Relaxed structures: LaGa0.75Sc0.25O3/YScO3 on K0.5Ag0.5TaO3(001)

Each layer is strained to the substrate's lattice, and an alloy is one ordered cell. In a superlattice, the layers' middles were held while the interfaces relaxed.

Bulk YScO3, strained in its (001) plane, started from a⁻a⁻c⁻ tilts (YScO3), relaxed in r2SCAN:
{"group": "Imma", "cell": {"a": 5.598, "b": 8.039, "c": 5.598}, "sites": [["O", "4e", 0, 0.25, 0.1365], ["O", "8g", 0.25, 0.0772, 0.75], ["Sc", "4a", 0, 0, 0], ["Y", "4e", 0, 0.25, 0.5334]]}

A superlattice of the two layers (8 Ga, 11 La, 72 O, 16 Sc and 13 Y atoms), relaxed in r2SCAN:
120
Lattice="5.598 0 0 0 5.598 0 -0.0302 -0.0182 47.135" pbc="T T T"
O 3.967 1.085 0.321
O 4.525 3.932 0.3
O 0.479 0.1 1.895
La 5.577 2.561 1.939
O 2.349 2.897 1.909
La 2.843 5.408 1.947
O 4.043 1.143 3.595
O 4.447 4.006 3.599
Sc 2.797 2.783 3.925
Ga 0.003 5.576 3.915
O 1.163 1.546 4.241
O 1.554 4.418 4.257
La 2.751 0.14 5.921
O 3.212 2.713 5.947
La 0.025 2.962 5.908
O 5.144 5.496 5.901
O 1.242 1.536 7.511
O 1.526 4.342 7.51
Ga 2.788 2.792 7.834
Ga 5.587 5.591 7.834
O 4.05 1.243 8.158
O 4.334 4.049 8.158
O 2.37 2.866 9.726
O 0.43 0.081 9.768
La 5.555 2.618 9.763
La 2.827 5.439 9.756
O 4.017 1.146 11.434
O 4.431 4.01 11.439
Sc 2.783 2.789 11.751
Ga 5.582 5.588 11.751
O 1.134 1.568 12.064
O 1.548 4.432 12.069
La 2.738 0.139 13.747
La 0.01 2.961 13.74
O 5.135 5.497 13.734
O 3.195 2.712 13.777
O 1.234 1.524 15.345
O 1.51 4.328 15.335
Ga 2.775 2.788 15.666
Ga 5.577 5.577 15.666
O 4.04 1.235 15.98
O 4.321 4.041 15.978
O 0.431 0.069 17.603
La 5.543 2.593 17.561
O 2.349 2.873 17.559
La 2.816 5.437 17.582
O 4.006 1.139 19.201
O 4.463 3.977 19.218
Ga 5.548 -0.006 19.592
Sc 2.798 2.806 19.581
O 1.151 1.547 19.925
O 1.601 4.488 19.98
Y 2.682 0.283 21.486
La 0.011 3.022 21.5
O 4.915 5.449 21.518
O 3.291 2.511 21.56
O 1.745 4.54 23.014
O 1.113 1.66 23.056
Sc 0.008 5.578 23.539
Sc 2.757 2.783 23.563
O 4.496 3.876 24.022
O 3.924 1.112 24.072
O 0.706 0.297 25.507
Y 5.472 2.465 25.498
O 2.038 3.117 25.501
Y 2.871 5.287 25.471
O 3.855 1.077 26.932
O 4.463 3.882 26.914
Sc 2.762 2.794 27.461
Sc 5.568 5.583 27.461
O 1.052 1.704 27.981
O 1.666 4.494 28.002
Y 2.683 0.299 29.423
O 3.49 2.47 29.422
Y 0.057 3.097 29.428
O 4.841 5.266 29.424
O 1.057 1.698 30.861
O 1.681 4.497 30.861
Sc 2.769 2.781 31.387
Sc 5.568 5.58 31.387
O 3.856 1.065 31.912
O 4.48 3.864 31.912
O 0.69 0.298 33.355
Y 5.483 2.469 33.355
O 2.048 3.097 33.355
Y 2.853 5.268 33.355
O 3.856 1.065 34.798
O 4.48 3.864 34.798
Sc 2.769 2.781 35.324
Sc 5.568 5.58 35.324
O 1.057 1.698 35.849
O 1.681 4.497 35.849
Y 2.684 0.293 37.292
O 3.489 2.465 37.292
Y 0.054 3.092 37.292
O 4.847 5.264 37.292
O 1.059 1.697 38.728
O 1.677 4.498 38.73
Sc 5.57 -0.013 39.26
Sc 2.763 2.785 39.256
O 3.858 1.073 39.781
O 4.472 3.873 39.787
O 0.697 0.311 41.227
Y 5.465 2.477 41.232
O 2.031 3.107 41.218
Y 2.861 5.274 41.223
O 3.861 1.082 42.651
O 4.464 3.888 42.668
Sc -0.025 -0.003 43.193
Sc 2.746 2.785 43.171
O 1.046 1.715 43.738
O 1.682 4.509 43.729
O 3.467 2.478 45.107
Y 2.675 0.291 45.178
Y 0.035 3.11 45.2
O 4.881 5.308 45.167
O 1.075 1.603 46.643
O 1.586 4.47 46.631
Ga 5.532 -0.015 47.046
Sc 2.805 2.796 47.029
